Relaxed structures from a DFT study of Si on Sn's site in free-standing monolayer 1T-SnS2

They can include metastable forms and reference structures, such as a clean host or a free molecule. Learned potentials proposed many of the starting structures, and made any amorphous part.

A slab (S72SiSn35, charge +1, net moment 1 μB), relaxed in HSE06:
108
Lattice="21.9573 0 0 -10.9787 19.0156 0 0 0 19" pbc="T T F"
S 12.806 1.044 8.046
S 16.495 1.036 8.019
S 0.057 4.223 8.034
S 3.685 4.233 8.036
S 10.978 4.216 8.027
S 14.648 4.213 7.999
S 18.322 4.197 7.961
S -1.816 7.399 8.025
S 5.494 7.405 8.043
S 9.15 7.393 8.021
S 12.814 7.393 8.003
S 16.485 7.391 8.003
S -3.657 10.581 8.046
S 7.319 10.576 8.036
S 10.981 10.569 8.012
S 14.643 10.58 8.022
S 9.153 13.753 8.028
S 12.799 13.775 8.038
S 20.282 0.892 8.098
S 5.399 1.044 8.126
S 9.115 1.049 8.076
S 7.316 4.217 8.051
S 1.841 7.395 8.064
S 0.001 10.573 8.066
S 3.656 10.571 8.066
S 1.823 13.741 8.078
S 5.486 13.739 8.063
S -5.503 13.769 8.071
S -1.841 13.751 8.082
S -3.695 16.92 8.108
S -0.017 16.904 8.082
S 3.661 16.898 8.066
S 7.327 16.886 8.054
S -7.358 16.967 8.117
S 10.964 17.062 8.111
S 1.561 1.004 8.28
Sn 20.141 3.12 9.361
Sn 16.482 3.158 9.434
Sn -3.646 6.322 9.445
Sn 14.649 6.333 9.442
Sn 10.974 0.001 9.518
Sn 5.518 3.172 9.521
Sn 9.163 3.17 9.498
Sn 12.82 3.166 9.469
Sn 1.909 3.302 9.505
Sn 7.336 6.347 9.486
Sn 10.991 6.338 9.463
Sn -0.012 6.364 9.491
Sn 3.687 6.384 9.507
Sn -5.486 9.505 9.471
Sn -1.836 9.52 9.5
Sn 1.829 9.525 9.519
Sn 5.501 9.527 9.501
Sn 9.157 9.51 9.469
Sn 12.816 9.505 9.456
Sn -3.669 12.686 9.519
Sn -0.007 12.687 9.529
Sn 3.658 12.684 9.522
Sn 7.324 12.684 9.494
Sn 10.978 12.672 9.466
Sn 14.631 12.683 9.491
Sn 5.486 15.843 9.519
Sn 9.146 15.839 9.495
Sn -1.84 15.853 9.547
Sn 1.824 15.851 9.529
Sn 12.784 15.856 9.52
Si 10.883 18.849 9.505
Sn 3.669 19.012 9.494
Sn 7.341 18.999 9.472
Sn 7.297 0.003 9.554
Sn -5.507 15.853 9.557
Sn -7.371 19.003 9.647
S 0.089 1.847 10.73
S 10.995 2.123 10.946
S 14.675 2.118 10.917
S 18.369 2.108 10.881
S -1.8 5.199 10.881
S 5.488 5.293 10.948
S 9.161 5.288 10.932
S 12.83 5.282 10.907
S 16.497 5.26 10.885
S -3.653 8.421 10.919
S 14.647 8.438 10.904
S 7.331 8.455 10.934
S 10.991 8.451 10.911
S -5.501 11.613 10.941
S 9.157 11.622 10.925
S 12.804 11.619 10.919
S 10.96 14.785 10.935
S -9.37 18.003 10.906
S 5.528 17.97 10.948
S 9.289 18.02 10.887
S 7.321 2.125 10.979
S 3.629 2.159 10.98
S 1.823 5.305 10.978
S -0.007 8.447 10.955
S 3.667 8.464 10.965
S -1.839 11.618 10.966
S 1.828 11.625 10.975
S 5.502 11.63 10.958
S -7.351 14.8 10.971
S -3.675 14.791 10.99
S -0.004 14.795 10.985
S 3.663 14.796 10.975
S 7.334 14.803 10.959
S -5.525 17.961 11.039
S -1.84 17.97 10.988
S 1.842 17.971 10.963

A slab (S72SiSn35, charge +1, net moment 1 μB), relaxed in HSE06:
108
Lattice="21.9573 0 0 -10.9787 19.0156 0 0 0 19" pbc="T T F"
S 1.723 1.192 7.783
S 3.694 4.266 7.831
S 5.516 7.426 7.833
S 12.771 13.631 7.794
S 12.851 1.046 7.932
S 5.473 1.052 7.913
S 9.152 1.053 7.891
S 7.345 4.228 7.858
S 11.013 4.214 7.892
S -1.847 7.384 7.926
S 1.819 7.414 7.856
S 9.175 7.401 7.865
S 12.834 7.376 7.893
S 16.488 7.36 7.93
S 14.647 10.539 7.89
S -3.676 10.555 7.906
S -0.024 10.568 7.873
S 3.654 10.584 7.851
S 7.345 10.605 7.881
S 10.974 10.567 7.889
S -5.511 13.733 7.908
S -1.853 13.737 7.885
S 1.816 13.742 7.886
S 5.483 13.761 7.933
S -7.345 16.858 7.897
S -3.676 16.909 7.895
S -0.009 16.9 7.89
S -0.027 4.246 7.964
S 14.689 4.185 7.954
S 18.329 4.169 7.997
S 9.159 13.863 8.03
S 3.671 16.895 7.958
S 16.594 0.993 8.098
S 20.245 0.987 8.136
S 7.322 16.9 8.103
S 11.03 17.144 8.132
Si 0.149 0.164 8.762
Sn 12.854 15.645 9.145
Sn 5.532 3.211 9.321
Sn 9.172 3.172 9.332
Sn 1.914 3.307 9.313
Sn 10.995 6.33 9.333
Sn 3.69 6.402 9.286
Sn 7.344 6.357 9.3
Sn 1.829 9.528 9.303
Sn 5.489 9.524 9.297
Sn 9.153 9.501 9.334
Sn 12.812 9.486 9.335
Sn 14.664 12.627 9.34
Sn -3.658 12.672 9.349
Sn -0.011 12.679 9.326
Sn 3.64 12.671 9.335
Sn -1.835 15.846 9.34
Sn 0 19.009 9.348
Sn 7.338 0.002 9.36
Sn 3.718 0.058 9.425
Sn 12.824 3.159 9.377
Sn -3.65 6.335 9.408
Sn 14.652 6.316 9.373
Sn 0.013 6.389 9.363
Sn -1.833 9.517 9.351
Sn 16.476 9.485 9.366
Sn 10.943 12.646 9.364
Sn 7.283 12.662 9.38
Sn 1.806 15.841 9.358
Sn -5.473 15.852 9.365
Sn 3.642 18.991 9.432
Sn 16.482 3.135 9.465
Sn -1.827 3.204 9.474
Sn 5.439 15.817 9.463
Sn 9.014 15.844 9.685
Sn 7.286 18.895 9.724
S 5.512 5.328 10.744
S 7.328 2.131 10.783
S 10.975 2.111 10.8
S 3.687 2.254 10.801
S 9.156 5.291 10.77
S 12.812 5.283 10.811
S 1.887 5.377 10.783
S 10.987 8.449 10.783
S 14.638 8.45 10.806
S -3.651 8.459 10.829
S 0.012 8.483 10.794
S 3.67 8.473 10.75
S 7.322 8.461 10.759
S -5.496 11.62 10.812
S -1.835 11.624 10.795
S 1.812 11.611 10.775
S 5.455 11.573 10.79
S 9.153 11.608 10.817
S 12.813 11.631 10.777
S 3.594 14.744 10.838
S -7.374 14.819 10.77
S -3.671 14.78 10.801
S -0.029 14.778 10.793
S 11.101 14.854 10.792
S -5.427 17.927 10.849
S 1.769 17.941 10.829
S -1.835 17.956 10.798
S 0.51 0.366 10.88
S 14.625 2.105 10.876
S -1.787 5.315 10.88
S 16.485 5.282 10.859
S 18.361 2.123 10.955
S 0.202 2.378 11.021
S 7.206 14.631 10.951
S 5.322 17.902 10.978
S 8.801 17.707 11.217

A slab (S72SiSn35, charge +1, net moment 1 μB), relaxed in HSE06:
108
Lattice="21.9573 0 0 -10.9787 19.0156 0 0 0 19" pbc="T T F"
S 16.493 1.033 8.03
S 0.052 4.219 8.027
S 3.683 4.23 8.024
S 7.317 4.215 8.045
S 10.98 4.214 8.033
S 14.646 4.21 8.011
S 18.316 4.193 7.966
S -1.822 7.397 8.024
S 5.494 7.403 8.037
S 9.151 7.392 8.025
S 12.813 7.39 8.014
S 16.481 7.387 8.012
S -3.661 10.578 8.049
S 7.319 10.575 8.04
S 10.98 10.566 8.021
S 14.64 10.576 8.032
S 9.151 13.75 8.037
S 12.795 13.77 8.045
S 20.277 0.886 8.1
S 5.399 1.04 8.117
S 9.117 1.045 8.076
S 12.807 1.041 8.056
S 1.837 7.394 8.055
S -0.002 10.572 8.064
S 3.656 10.571 8.063
S -1.843 13.748 8.083
S 1.823 13.74 8.082
S 5.485 13.738 8.071
S -5.506 13.764 8.075
S -3.696 16.916 8.106
S -0.017 16.901 8.087
S 3.66 16.896 8.076
S 7.323 16.883 8.064
S -7.362 16.962 8.114
S 10.959 17.056 8.113
S 1.556 1 8.274
Sn 20.139 3.116 9.36
Sn 16.48 3.155 9.445
Sn -3.648 6.319 9.449
Sn 7.296 0 9.55
Sn 10.973 -0.002 9.523
Sn 5.516 3.169 9.51
Sn 9.161 3.167 9.499
Sn 12.819 3.163 9.48
Sn 1.906 3.3 9.495
Sn 7.333 6.344 9.483
Sn 10.989 6.335 9.471
Sn 14.647 6.33 9.454
Sn -0.013 6.361 9.484
Sn 3.684 6.381 9.496
Sn -5.488 9.502 9.479
Sn -1.838 9.517 9.499
Sn 1.827 9.523 9.513
Sn 5.498 9.524 9.499
Sn 9.154 9.507 9.476
Sn 12.813 9.502 9.467
Sn -3.67 12.683 9.522
Sn -0.009 12.684 9.529
Sn 3.655 12.681 9.525
Sn 7.321 12.681 9.502
Sn 10.975 12.669 9.476
Sn 14.629 12.681 9.499
Sn -1.842 15.85 9.548
Sn 1.822 15.848 9.536
Sn 5.483 15.84 9.53
Sn 9.143 15.837 9.503
Sn 12.781 15.854 9.523
Si 10.881 18.847 9.503
Sn 3.667 19.009 9.506
Sn 7.339 18.996 9.482
Sn -5.508 15.85 9.557
Sn -7.371 19 9.639
S 0.088 1.847 10.724
S 14.672 2.115 10.929
S 18.371 2.106 10.888
S -1.798 5.196 10.88
S 5.484 5.288 10.938
S 9.155 5.284 10.934
S 12.827 5.278 10.918
S 16.498 5.258 10.895
S -3.652 8.418 10.923
S 10.987 8.448 10.92
S 14.646 8.436 10.915
S 7.326 8.45 10.935
S -5.501 11.611 10.947
S 9.154 11.618 10.934
S 12.802 11.618 10.929
S 10.959 14.784 10.942
S -9.371 18.005 10.902
S 9.291 18.02 10.892
S 7.316 2.122 10.973
S 10.99 2.119 10.951
S 3.628 2.157 10.968
S 1.822 5.302 10.968
S -0.008 8.443 10.95
S 3.663 8.459 10.958
S -1.84 11.614 10.966
S 1.825 11.619 10.974
S 5.498 11.624 10.961
S -7.352 14.8 10.974
S -3.677 14.789 10.991
S -0.007 14.791 10.988
S 3.66 14.791 10.983
S 7.332 14.8 10.969
S -5.527 17.96 11.034
S -1.844 17.967 10.989
S 1.838 17.967 10.972
S 5.527 17.967 10.96

A slab (S72SiSn35, charge +2), relaxed in HSE06:
108
Lattice="21.9573 0 0 -10.9787 19.0156 0 0 0 19" pbc="T T F"
S 19.973 1.019 7.606
S 10.873 16.884 7.665
S 16.345 1.079 7.842
S 18.313 4.25 7.848
S 7.231 16.863 7.823
S 14.602 4.247 7.946
S 9.175 13.641 7.899
S 12.732 1.064 8.015
S -1.798 7.406 7.993
S 12.798 7.407 8.015
S 16.473 7.411 7.974
S 3.671 10.549 8.044
S 7.331 10.541 8.011
S -3.649 10.587 8.041
S 0.019 10.568 8.044
S 11.011 10.572 8.026
S 1.819 13.735 8.03
S 5.478 13.703 7.961
S 3.604 16.904 7.966
S 0.182 4.227 8.082
S 10.935 4.221 8.064
S 1.88 7.379 8.112
S 5.506 7.381 8.1
S 9.141 7.38 8.062
S 14.648 10.596 8.056
S -1.839 13.757 8.098
S -0.046 16.913 8.085
S 9.059 1.052 8.17
S 3.666 4.201 8.244
S 7.269 4.183 8.182
S -5.482 13.784 8.169
S 12.867 13.875 8.209
S -3.708 16.925 8.242
S -7.338 16.979 8.426
S 5.299 0.973 8.45
Si 10.293 18.651 8.588
S 1.036 0.888 8.908
Sn -1.831 3.198 9.221
Sn 9.117 15.774 9.186
Sn 7.164 19.006 9.197
Sn 16.447 3.184 9.318
Sn 14.583 0.003 9.406
Sn -3.657 6.347 9.393
Sn 14.639 6.345 9.426
Sn 7.325 12.673 9.415
Sn 5.45 15.83 9.366
Sn 10.97 0.002 9.543
Sn 12.802 3.178 9.462
Sn 10.991 6.344 9.496
Sn -0.024 6.419 9.497
Sn -5.472 9.496 9.474
Sn -1.827 9.534 9.476
Sn 1.842 9.545 9.516
Sn 5.522 9.545 9.508
Sn 9.171 9.515 9.481
Sn 12.822 9.503 9.489
Sn 0.009 12.686 9.506
Sn 3.662 12.684 9.461
Sn 11.01 12.675 9.471
Sn 1.82 15.847 9.479
Sn 9.161 3.175 9.594
Sn 7.347 6.35 9.568
Sn 3.728 6.444 9.613
Sn -7.282 12.639 9.58
Sn -3.635 12.664 9.553
Sn -1.808 15.84 9.594
Sn 5.522 3.159 9.731
Sn -5.427 15.797 9.736
Sn -3.632 19.004 9.728
Sn 1.925 3.532 9.844
Sn -8.991 15.809 9.938
Sn -7.22 18.843 10.183
S 9.32 18.13 10.422
S 0.189 1.839 10.553
S 18.382 2.064 10.661
S 14.698 2.115 10.842
S -1.808 5.178 10.831
S 16.512 5.237 10.822
S 7.365 14.87 10.779
S 5.531 17.979 10.793
S 12.847 5.28 10.912
S -3.631 8.397 10.899
S 14.663 8.424 10.913
S 10.993 8.46 10.939
S 5.522 11.677 10.918
S 9.154 11.66 10.897
S 3.695 14.81 10.894
S 10.837 14.867 10.867
S 1.874 17.964 10.933
S 11.025 2.121 10.984
S 9.178 5.305 11.004
S -0.017 8.48 10.954
S 3.689 8.54 11.007
S 7.342 8.491 10.967
S -5.446 11.548 10.987
S -1.801 11.6 10.969
S 1.852 11.644 10.952
S 12.797 11.61 10.969
S 0.049 14.78 10.983
S 7.36 2.129 11.142
S 5.495 5.334 11.079
S -3.58 14.728 11.087
S -1.749 17.946 11.074
S 3.579 2.182 11.204
S 1.805 5.518 11.175
S -7.201 14.632 11.203
S -5.286 17.866 11.344
S -9.043 17.78 11.394

A slab (S72SiSn35), relaxed in HSE06:
108
Lattice="21.9573 0 0 -10.9787 19.0156 0 0 0 19" pbc="T T F"
S 9.134 1.046 8.049
S 12.819 1.047 8.047
S 16.511 1.045 8.048
S 7.306 4.218 8.037
S 10.977 4.22 8.031
S 14.648 4.219 8.033
S 18.329 4.193 8.05
S 5.473 7.388 8.049
S 9.143 7.396 8.031
S 12.811 7.397 8.03
S 16.482 7.388 8.047
S 7.316 10.579 8.047
S 10.978 10.576 8.034
S 14.639 10.58 8.048
S 9.161 13.776 8.049
S 1.653 0.954 8.133
S 5.444 1.045 8.054
S 20.303 0.955 8.13
S 0 4.206 8.067
S 3.627 4.192 8.054
S -1.823 7.383 8.068
S 1.821 7.383 8.069
S -3.657 10.566 8.065
S -0.001 10.561 8.072
S 3.654 10.566 8.065
S -5.496 13.746 8.069
S -1.834 13.735 8.072
S 1.831 13.734 8.071
S 5.494 13.745 8.066
S 12.795 13.777 8.052
S -7.337 16.912 8.069
S -3.675 16.901 8.07
S -0.002 16.898 8.065
S 3.672 16.901 8.065
S 7.335 16.912 8.063
S 10.979 17.105 8.131
Si -0.001 -0.001 9.511
Sn 3.595 -0.001 9.512
Sn 7.292 -0.001 9.506
Sn 10.978 -0.001 9.5
Sn 14.663 0 9.501
Sn 18.36 0 9.506
Sn -1.8 3.114 9.509
Sn 1.797 3.114 9.512
Sn 5.473 3.16 9.487
Sn 9.143 3.166 9.482
Sn 12.812 3.166 9.479
Sn 16.482 3.16 9.482
Sn -3.648 6.315 9.502
Sn -0.001 6.32 9.526
Sn 3.645 6.316 9.505
Sn 7.313 6.335 9.482
Sn 10.978 6.338 9.474
Sn 14.643 6.335 9.479
Sn -5.49 9.507 9.5
Sn -1.831 9.501 9.52
Sn 1.829 9.501 9.52
Sn 5.488 9.507 9.5
Sn 9.148 9.513 9.48
Sn 12.808 9.513 9.48
Sn -7.333 12.699 9.504
Sn -3.666 12.68 9.521
Sn -0.001 12.677 9.522
Sn 3.664 12.68 9.518
Sn 7.331 12.699 9.502
Sn 10.978 12.694 9.484
Sn -1.836 15.849 9.521
Sn 1.834 15.849 9.518
Sn -9.182 15.9 9.511
Sn -5.506 15.855 9.528
Sn 5.504 15.855 9.522
Sn 9.18 15.9 9.507
S -0.002 1.91 10.89
S 7.308 2.115 10.94
S 10.978 2.117 10.935
S 14.648 2.114 10.935
S 18.309 2.104 10.947
S 5.485 5.272 10.94
S 9.147 5.281 10.928
S 12.809 5.281 10.926
S 16.47 5.271 10.936
S 7.322 8.449 10.936
S 14.633 8.448 10.934
S 10.978 8.453 10.926
S 9.155 11.628 10.937
S 12.8 11.628 10.938
S 10.977 14.805 10.949
S -9.326 18.059 10.891
S 9.322 18.06 10.887
S 3.645 2.105 10.952
S -1.82 5.241 10.961
S 1.817 5.242 10.963
S -3.663 8.437 10.954
S -0.001 8.441 10.969
S 3.66 8.438 10.955
S -5.503 11.625 10.955
S -1.834 11.618 10.968
S 1.832 11.619 10.967
S 5.501 11.626 10.953
S -7.35 14.819 10.962
S -3.669 14.794 10.97
S 0 14.793 10.967
S 3.668 14.795 10.966
S 7.347 14.82 10.958
S -5.531 17.968 10.964
S -1.841 17.967 10.956
S 1.841 17.967 10.953
S 5.529 17.969 10.957

A slab (S72SiSn35), relaxed in HSE06:
108
Lattice="21.9573 0 0 -10.9787 19.0156 0 0 0 19" pbc="T T F"
S 5.446 1.043 8.04
S 9.138 1.041 8.046
S 3.625 4.191 8.043
S 7.306 4.216 8.025
S 10.978 4.213 8.022
S 14.649 4.212 8.029
S 5.47 7.388 8.043
S 9.141 7.393 8.016
S 12.812 7.392 8.014
S 16.485 7.384 8.042
S 7.31 10.579 8.042
S 10.975 10.575 8.015
S 14.643 10.577 8.032
S 9.155 13.776 8.041
S 12.794 13.776 8.033
S 1.651 0.954 8.12
S 12.821 1.039 8.054
S 16.508 1.04 8.054
S 20.3 0.955 8.126
S -0.004 4.206 8.063
S 18.329 4.19 8.051
S -1.822 7.383 8.072
S 1.819 7.384 8.072
S -3.652 10.565 8.066
S 0 10.561 8.086
S 3.65 10.567 8.075
S -5.491 13.744 8.061
S -1.829 13.732 8.084
S 1.83 13.733 8.092
S 5.487 13.745 8.077
S -7.335 16.909 8.053
S -3.669 16.896 8.067
S 0.002 16.893 8.079
S 3.668 16.897 8.083
S 7.329 16.909 8.068
S 10.976 17.105 8.12
Si -0.001 0 9.501
Sn 3.594 -0.001 9.494
Sn 18.36 -0.002 9.508
Sn -1.798 3.112 9.508
Sn 1.798 3.113 9.501
Sn 5.471 3.157 9.474
Sn 9.141 3.163 9.473
Sn 12.813 3.163 9.477
Sn 16.483 3.157 9.483
Sn -0.002 6.317 9.527
Sn 3.645 6.314 9.5
Sn 7.312 6.332 9.47
Sn 10.977 6.335 9.458
Sn 14.642 6.333 9.469
Sn 18.31 6.312 9.506
Sn -1.832 9.498 9.527
Sn 1.828 9.498 9.531
Sn 5.488 9.505 9.5
Sn 9.147 9.511 9.464
Sn 12.807 9.511 9.459
Sn 16.467 9.505 9.492
Sn -3.667 12.677 9.523
Sn -0.002 12.674 9.542
Sn 3.663 12.677 9.537
Sn 7.331 12.697 9.501
Sn 10.977 12.693 9.466
Sn 14.623 12.698 9.487
Sn -1.837 15.847 9.531
Sn 1.833 15.847 9.541
Sn -5.507 15.854 9.518
Sn 5.504 15.853 9.536
Sn 9.179 15.899 9.501
Sn 12.775 15.9 9.494
Sn -3.688 19.013 9.496
Sn -0.002 19.013 9.508
Sn 3.685 19.013 9.514
S 0 1.907 10.882
S 3.645 2.1 10.938
S 7.305 2.113 10.93
S 10.975 2.12 10.934
S 14.648 2.117 10.94
S 18.311 2.103 10.948
S 5.485 5.268 10.929
S 9.147 5.28 10.915
S 12.807 5.282 10.916
S 16.466 5.271 10.934
S 7.326 8.445 10.926
S 14.629 8.448 10.921
S 10.979 8.451 10.908
S -5.51 11.623 10.946
S 9.16 11.624 10.925
S 12.799 11.625 10.918
S -7.353 14.817 10.947
S 10.979 14.802 10.934
S -9.323 18.058 10.876
S 9.325 18.058 10.883
S -1.82 5.238 10.962
S 1.818 5.235 10.958
S -3.668 8.434 10.955
S -0.002 8.435 10.976
S 3.663 8.431 10.957
S -1.84 11.614 10.978
S 1.832 11.613 10.985
S 5.507 11.621 10.959
S -3.676 14.793 10.971
S -0.005 14.792 10.986
S 3.67 14.792 10.986
S 7.353 14.816 10.961
S -5.536 17.968 10.951
S -1.847 17.968 10.958
S 1.838 17.969 10.968
S 5.533 17.968 10.968

A slab (S72SiSn35, charge +2), relaxed in rev-vdW-DF2:
108
Lattice="22.0974 0 0 -11.0487 19.1369 0 0 0 19" pbc="T T F"
S 5.615 1.119 7.691
S 1.777 1.09 7.768
S 9.254 1.068 7.846
S 3.701 4.288 7.797
S 7.426 4.298 7.805
S 12.949 1.054 7.948
S 11.11 4.26 7.889
S 12.927 7.44 7.926
S 1.823 7.457 7.893
S 5.55 7.479 7.856
S 9.246 7.473 7.889
S -0.03 10.634 7.933
S 14.738 10.622 7.938
S 3.669 10.65 7.91
S 7.389 10.678 7.94
S 11.046 10.654 7.946
S -5.569 13.845 7.944
S -1.878 13.823 7.934
S 1.819 13.823 7.947
S 12.847 13.765 7.876
S -3.72 17.008 7.888
S -0.013 17.004 7.92
S -7.484 17.052 7.948
S 14.795 4.219 7.975
S 18.457 4.188 8.019
S -0.029 4.254 7.962
S -1.855 7.428 7.967
S 16.601 7.414 7.967
S -3.703 10.633 7.957
S 5.511 13.844 8
S 3.689 16.994 8.006
S 16.709 0.996 8.122
S 20.413 0.976 8.115
S 9.216 13.951 8.104
S 11.052 17.182 8.138
S 7.357 16.996 8.156
Si 0.137 0.086 8.762
Sn 3.859 0.14 9.112
Sn 5.599 3.266 9.249
Sn 7.425 0.018 9.31
Sn 9.254 3.208 9.327
Sn 1.919 3.336 9.326
Sn 3.714 6.45 9.333
Sn 7.401 6.41 9.34
Sn 12.872 15.755 9.311
Sn 11.061 -0.001 9.39
Sn 12.917 3.185 9.426
Sn 0.014 6.423 9.431
Sn 11.074 6.38 9.387
Sn 14.751 6.361 9.44
Sn 16.581 9.548 9.445
Sn -1.846 9.577 9.442
Sn 1.837 9.588 9.398
Sn 5.519 9.586 9.382
Sn 9.21 9.563 9.42
Sn 12.895 9.551 9.417
Sn 3.654 12.748 9.437
Sn 14.744 12.715 9.42
Sn -3.687 12.759 9.436
Sn -0.016 12.759 9.424
Sn -1.845 15.948 9.403
Sn 1.812 15.94 9.443
Sn -5.508 15.957 9.421
Sn -1.832 3.201 9.517
Sn 16.59 3.156 9.52
Sn -3.669 6.368 9.476
Sn 7.316 12.737 9.489
Sn 11 12.718 9.476
Sn 3.663 19.112 9.5
Sn 5.457 15.913 9.558
Sn 9.047 15.931 9.785
Sn 7.313 19.008 9.79
S 3.73 2.085 10.708
S 7.351 2.143 10.764
S 5.535 5.31 10.792
S 9.207 5.31 10.835
S -5.613 18.16 10.779
S 0.565 0.273 10.889
S 11.029 2.13 10.864
S 12.893 5.315 10.903
S 1.921 5.366 10.865
S -3.671 8.505 10.943
S 0.015 8.517 10.914
S 3.694 8.502 10.863
S 7.36 8.491 10.867
S 11.057 8.499 10.894
S 14.735 8.507 10.918
S 5.479 11.635 10.926
S -5.536 11.717 10.926
S -1.857 11.706 10.922
S 1.816 11.681 10.91
S 12.896 11.714 10.908
S -3.71 14.915 10.908
S -0.045 14.885 10.912
S -7.413 14.964 10.886
S -1.894 18.096 10.86
S 1.761 18.067 10.932
S 14.72 2.123 10.97
S 18.498 2.127 11.041
S -1.769 5.315 10.972
S 16.599 5.309 10.96
S 9.2 11.671 10.958
S 3.603 14.841 10.971
S 11.137 14.942 10.974
S 0.265 2.306 11.072
S 7.238 14.728 11.093
S 5.351 18.027 11.094
S 8.872 17.845 11.309

A slab (S72SiSn35, charge +1, net moment 1 μB), relaxed in r2SCAN+rVV10:
108
Lattice="21.931 0 0 -10.9655 18.9928 0 0 0 19" pbc="T T F"
S 12.801 1.046 8.049
S 16.485 1.037 8.026
S 0.015 4.196 8.013
S 3.638 4.179 8.036
S 7.302 4.21 8.049
S 10.959 4.215 8.044
S 14.616 4.211 8.016
S 18.293 4.185 7.993
S -1.821 7.374 8.009
S 1.831 7.368 8.025
S 5.479 7.371 8.037
S 9.133 7.383 8.04
S 12.784 7.382 8.024
S 16.447 7.375 8.007
S 0 10.549 8.022
S 3.658 10.548 8.032
S -3.657 10.556 8.019
S 7.313 10.56 8.036
S 10.96 10.555 8.026
S 14.612 10.561 8.02
S -5.493 13.74 8.042
S -1.836 13.73 8.038
S 1.828 13.724 8.037
S 5.49 13.727 8.041
S 9.149 13.753 8.03
S 12.777 13.757 8.027
S 3.666 16.884 8.048
S 7.324 16.887 8.039
S 1.65 0.942 8.119
S 20.275 0.942 8.089
S 5.432 1.041 8.068
S 9.119 1.048 8.063
S -7.329 16.906 8.06
S -3.677 16.893 8.065
S -0.006 16.888 8.054
S 10.964 17.074 8.108
Sn 20.129 3.116 9.443
Sn 7.288 0 9.541
Sn 10.963 -0.001 9.526
Sn 1.804 3.124 9.498
Sn 5.474 3.158 9.514
Sn 9.133 3.161 9.517
Sn 12.795 3.161 9.503
Sn 16.459 3.157 9.463
Sn -3.644 6.312 9.459
Sn -0.002 6.32 9.485
Sn 3.643 6.31 9.499
Sn 7.306 6.324 9.511
Sn 10.964 6.326 9.509
Sn 14.624 6.326 9.479
Sn -5.482 9.494 9.475
Sn -1.829 9.49 9.483
Sn 1.823 9.489 9.489
Sn 5.481 9.493 9.5
Sn 9.137 9.498 9.506
Sn 12.793 9.498 9.488
Sn -3.66 12.661 9.498
Sn -0.003 12.659 9.492
Sn 3.657 12.662 9.495
Sn 7.322 12.682 9.501
Sn 10.963 12.675 9.484
Sn 14.607 12.678 9.485
Sn -5.496 15.832 9.538
Sn -1.834 15.828 9.522
Sn 1.829 15.828 9.514
Sn 5.495 15.832 9.518
Sn 9.163 15.871 9.501
Sn 12.759 15.871 9.503
Sn 3.676 18.989 9.516
Sn 7.365 18.985 9.499
Si 10.956 18.976 9.5
Sn -7.366 18.99 9.556
S -0.009 1.9 10.88
S 18.306 2.107 10.94
S -1.814 5.225 10.932
S 16.469 5.262 10.936
S -3.652 8.422 10.937
S -0.005 8.429 10.95
S 14.629 8.439 10.947
S -9.321 18.03 10.911
S 9.305 18.032 10.894
S 3.625 2.112 10.985
S 7.296 2.111 10.99
S 10.97 2.111 10.981
S 14.646 2.113 10.96
S 1.8 5.239 10.962
S 5.464 5.27 10.974
S 9.135 5.274 10.978
S 12.808 5.274 10.962
S 3.644 8.43 10.962
S 7.305 8.441 10.968
S 10.971 8.445 10.964
S -5.494 11.608 10.952
S -1.83 11.598 10.957
S 1.827 11.601 10.96
S 5.488 11.613 10.965
S 9.143 11.618 10.961
S 12.79 11.617 10.953
S -7.344 14.795 10.975
S -3.661 14.763 10.985
S 0.001 14.762 10.977
S 3.661 14.769 10.976
S 7.336 14.8 10.972
S 10.962 14.785 10.963
S -5.522 17.936 11.007
S -1.837 17.932 10.994
S 1.84 17.935 10.981
S 5.525 17.944 10.975
